Relaxed crystal structures

Ta5C3 (P63/mmc), relaxed in r2SCAN:
{"group": "P6_3/mmc", "cell": {"a": 3.099, "c": 25.498}, "sites": [["Ta", "2a", 0, 0, 0], ["Ta", "4e", 0, 0, 0.1941], ["Ta", "4f", "1/3", "2/3", 0.096], ["C", "2c", "1/3", "2/3", 0.25], ["C", "4f", "1/3", "2/3", 0.6437]]}

Ta5C3 (R-3m), relaxed in r2SCAN:
{"group": "R-3m", "cell": {"a": 3.125, "c": 37.239}, "sites": [["Ta", "3a", 0, 0, 0], ["Ta", "6c", 0, 0, 0.2653], ["Ta", "6c", 0, 0, 0.1332], ["C", "6c", 0, 0, 0.3687], ["C", "3b", 0, 0, 0.5]]}

Ta5C3 (R-3m), relaxed in r2SCAN:
{"group": "R-3m", "cell": {"a": 3.121, "c": 74.754}, "sites": [["Ta", "6c", 0, 0, 0.3156], ["Ta", "6c", 0, 0, 0.0512], ["Ta", "6c", 0, 0, 0.2493], ["Ta", "6c", 0, 0, 0.1173], ["Ta", "6c", 0, 0, 0.1833], ["C", "3a", 0, 0, 0], ["C", "6c", 0, 0, 0.3684], ["C", "6c", 0, 0, 0.434], ["C", "3b", 0, 0, 0.5]]}

Ta5C3 (P2/m), relaxed in r2SCAN:
{"group": "P2/m", "cell": {"a": 5.413, "b": 3.119, "c": 25.005, "beta": 94.18}, "sites": [["Ta", "2m", 0.3499, 0, 0.0501], ["Ta", "2n", 0.85, 0.5, 0.0499], ["Ta", "2m", 0.7148, 0, 0.1473], ["Ta", "2n", 0.2155, 0.5, 0.1482], ["Ta", "2m", 0.4186, 0, 0.248], ["Ta", "2n", 0.9116, 0.5, 0.2479], ["Ta", "2m", 0.115, 0, 0.3509], ["Ta", "2n", 0.6221, 0.5, 0.351], ["Ta", "2m", 0.8188, 0, 0.4515], ["Ta", "2n", 0.3183, 0.5, 0.4507], ["C", "1a", 0, 0, 0], ["C", "1e", 0.5, 0.5, 0], ["C", "2m", 0.0633, 0, 0.1957], ["C", "2n", 0.5653, 0.5, 0.1975], ["C", "2m", 0.7669, 0, 0.2995], ["C", "2m", 0.4702, 0, 0.4032], ["C", "2n", 0.9686, 0.5, 0.4013]]}

Ta5C3 (Cm), relaxed in r2SCAN:
{"group": "Cm", "cell": {"a": 5.408, "b": 9.365, "c": 25.05, "beta": 94.09}, "sites": [["Ta", "2a", 0.35, 0, 0.05], ["Ta", "4b", 0.3495, 0.3335, 0.0499], ["Ta", "2a", 0.7162, 0, 0.1493], ["Ta", "4b", 0.7154, 0.3334, 0.1465], ["Ta", "2a", 0.4024, 0, 0.248], ["Ta", "4b", 0.422, 0.3269, 0.2479], ["Ta", "2a", 0.1299, 0, 0.3524], ["Ta", "4b", 0.1107, 0.3269, 0.3525], ["Ta", "2a", 0.8164, 0, 0.4511], ["Ta", "4b", 0.8174, 0.3333, 0.4538], ["Ta", "2a", 0.6501, 0, 0.95], ["Ta", "4b", 0.6501, 0.3333, 0.9501], ["Ta", "2a", 0.2841, 0, 0.8536], ["Ta", "4b", 0.2835, 0.3333, 0.852], ["Ta", "2a", 0.5772, 0, 0.7528], ["Ta", "4b", 0.5871, 0.3366, 0.7529], ["Ta", "2a", 0.8887, 0, 0.65], ["Ta", "4b", 0.8786, 0.3365, 0.6499], ["Ta", "2a", 0.1817, 0, 0.5493], ["Ta", "4b", 0.1826, 0.3335, 0.5509], ["C", "2a", 0.0004, 0, 0], ["C", "4b", -0.0004, 0.3333, 0], ["C", "2a", 0.0678, 0, 0.1964], ["C", "4b", 0.0638, 0.332, 0.1964], ["C", "4b", 0.7664, 0.3334, 0.3002], ["C", "2a", 0.4647, 0, 0.4039], ["C", "4b", 0.4688, 0.3321, 0.4039], ["C", "2a", 0.9382, 0, 0.8037], ["C", "4b", 0.9322, 0.3354, 0.8037], ["C", "2a", 0.2331, 0, 0.7014], ["C", "2a", 0.5276, 0, 0.5991], ["C", "4b", 0.5339, 0.3353, 0.5991]]}

Ta5C3 (R-3m), relaxed in r2SCAN:
{"group": "R-3m", "cell": {"a": 3.119, "c": 37.682}, "sites": [["Ta", "3a", 0, 0, 0], ["Ta", "6c", 0, 0, 0.3998], ["Ta", "6c", 0, 0, 0.1994], ["C", "6c", 0, 0, 0.2984], ["C", "3b", 0, 0, 0.5]]}

Ta5C3 (Pbca), relaxed in r2SCAN:
{"group": "Pbca", "cell": {"a": 6.259, "b": 5.411, "c": 24.84}, "sites": [["Ta", "8c", 0.1315, 0.5897, 0.0502], ["Ta", "8c", 0.6215, 0.579, 0.0515], ["Ta", "8c", 0.1283, 0.2415, 0.1527], ["Ta", "8c", 0.6299, 0.2428, 0.1508], ["Ta", "8c", 0.1284, 0.5877, 0.2487], ["C", "8c", 0.1241, 0.2443, 0.0002], ["C", "8c", 0.1279, 0.9128, 0.1035], ["C", "8c", 0.6297, 0.9151, 0.2009]]}

Ta5C3 (C2/m), relaxed in r2SCAN:
{"group": "C2/m", "cell": {"a": 5.395, "b": 15.597, "c": 5.004, "beta": 90.14}, "sites": [["Ta", "4i", 0.3314, 0, 0.2516], ["Ta", "8j", 0.3324, 0.1993, 0.2517], ["Ta", "8j", 0.3365, 0.4006, 0.2508], ["C", "2a", 0, 0, 0], ["C", "4g", 0, 0.2019, 0], ["C", "4g", 0, 0.3988, 0], ["C", "2c", 0, 0, 0.5]]}

Ta5C3 (C2/m), relaxed in r2SCAN:
{"group": "C2/m", "cell": {"a": 5.407, "b": 15.611, "c": 20.035, "beta": 95.2}, "sites": [["Ta", "4i", 0.6758, 0, 0.0666], ["Ta", "8j", 0.6882, 0.1985, 0.0645], ["Ta", "8j", 0.6941, 0.3969, 0.0665], ["Ta", "4i", 0.0647, 0, 0.19], ["Ta", "8j", 0.0618, 0.2005, 0.1913], ["Ta", "8j", 0.0648, 0.4, 0.1925], ["Ta", "4i", 0.7713, 0, 0.3139], ["Ta", "8j", 0.7708, 0.2001, 0.3141], ["Ta", "8j", 0.7705, 0.3999, 0.3137], ["Ta", "4i", 0.146, 0, 0.4388], ["Ta", "8j", 0.1463, 0.2, 0.4388], ["Ta", "8j", 0.146, 0.4001, 0.4388], ["C", "4g", 0, 0.1999, 0], ["C", "4g", 0, 0.4008, 0], ["C", "4i", 0.3796, 0, 0.1305], ["C", "8j", 0.3743, 0.199, 0.1305], ["C", "8j", 0.3766, 0.4002, 0.1304], ["C", "4i", 0.4585, 0, 0.3762], ["C", "8j", 0.4585, 0.1999, 0.3764], ["C", "8j", 0.4585, 0.4, 0.3764]]}

Ta5C3 (C2/m), relaxed in r2SCAN:
{"group": "C2/m", "cell": {"a": 5.407, "b": 15.605, "c": 15.088, "beta": 96.85}, "sites": [["Ta", "4i", 0.699, 0, 0.0878], ["Ta", "8j", 0.7001, 0.2039, 0.0866], ["Ta", "8j", 0.6866, 0.4009, 0.0862], ["Ta", "4i", 0.0866, 0, 0.2553], ["Ta", "8j", 0.0838, 0.1995, 0.2549], ["Ta", "8j", 0.0841, 0.3996, 0.2523], ["Ta", "4i", 0.8053, 0, 0.4163], ["Ta", "8j", 0.8055, 0.2, 0.4167], ["Ta", "8j", 0.8055, 0.4, 0.4169], ["C", "2a", 0, 0, 0], ["C", "4g", 0, 0.1994, 0], ["C", "4i", 0.3908, 0, 0.1731], ["C", "8j", 0.3891, 0.2008, 0.173], ["C", "8j", 0.3918, 0.4016, 0.1717], ["C", "2d", 0, 0.5, 0.5], ["C", "4h", 0, 0.0998, 0.5], ["C", "4h", 0, 0.2998, 0.5]]}

Ta5C3 (Cm), relaxed in r2SCAN:
{"group": "Cm", "cell": {"a": 5.407, "b": 9.366, "c": 37.513, "beta": 92.85}, "sites": [["Ta", "2a", 0, 0, 0], ["Ta", "4b", -0.0021, 0.3334, -0.002], ["Ta", "2a", 0.3689, 0, 0.0662], ["Ta", "4b", 0.3495, 0.3279, 0.0654], ["Ta", "2a", 0.7075, 0, 0.1344], ["Ta", "4b", 0.7075, 0.3245, 0.1344], ["Ta", "2a", 0.0465, 0, 0.2026], ["Ta", "4b", 0.0655, 0.3279, 0.2034], ["Ta", "2a", 0.4154, 0, 0.2688], ["Ta", "4b", 0.4173, 0.3333, 0.2708], ["Ta", "2a", 0.1051, 0, 0.3351], ["Ta", "4b", 0.1045, 0.3335, 0.3352], ["Ta", "2a", 0.4608, 0, 0.4018], ["Ta", "4b", 0.4613, 0.3335, 0.4017], ["Ta", "2a", 0.1505, 0, 0.468], ["Ta", "4b", 0.15, 0.3332, 0.4661], ["Ta", "2a", 0.5196, 0, 0.5337], ["Ta", "4b", 0.5001, 0.3267, 0.5337], ["Ta", "2a", 0.8505, 0, 0.6034], ["Ta", "4b", 0.8704, 0.3267, 0.6034], ["Ta", "2a", 0.2195, 0, 0.6691], ["Ta", "4b", 0.2202, 0.3334, 0.671], ["Ta", "2a", 0.9094, 0, 0.7354], ["Ta", "4b", 0.9087, 0.3335, 0.7354], ["Ta", "2a", 0.2651, 0, 0.8021], ["Ta", "4b", 0.265, 0.3333, 0.802], ["Ta", "2a", 0.954, 0, 0.867], ["Ta", "4b", 0.9543, 0.3333, 0.867], ["Ta", "2a", 0.3102, 0, 0.9336], ["Ta", "4b", 0.3108, 0.3335, 0.9337], ["C", "2a", 0.6729, 0, 0.0311], ["C", "4b", 0.6785, 0.3318, 0.0313], ["C", "4b", 0.033, 0.3332, 0.1005], ["C", "4b", 0.382, 0.3332, 0.1682], ["C", "2a", 0.7424, 0, 0.2377], ["C", "4b", 0.7367, 0.3318, 0.2375], ["C", "2a", 0.7831, 0, 0.3684], ["C", "4b", 0.7829, 0.3331, 0.3684], ["C", "2a", 0.8254, 0, 0.4993], ["C", "4b", 0.8293, 0.3321, 0.4994], ["C", "4b", 0.1851, 0.3334, 0.5686], ["C", "2a", 0.5447, 0, 0.6378], ["C", "4b", 0.5409, 0.3321, 0.6378], ["C", "2a", 0.5872, 0, 0.7687], ["C", "4b", 0.5868, 0.3332, 0.7687], ["C", "2a", 0.6319, 0, 0.9003], ["C", "4b", 0.6326, 0.3332, 0.9003]]}
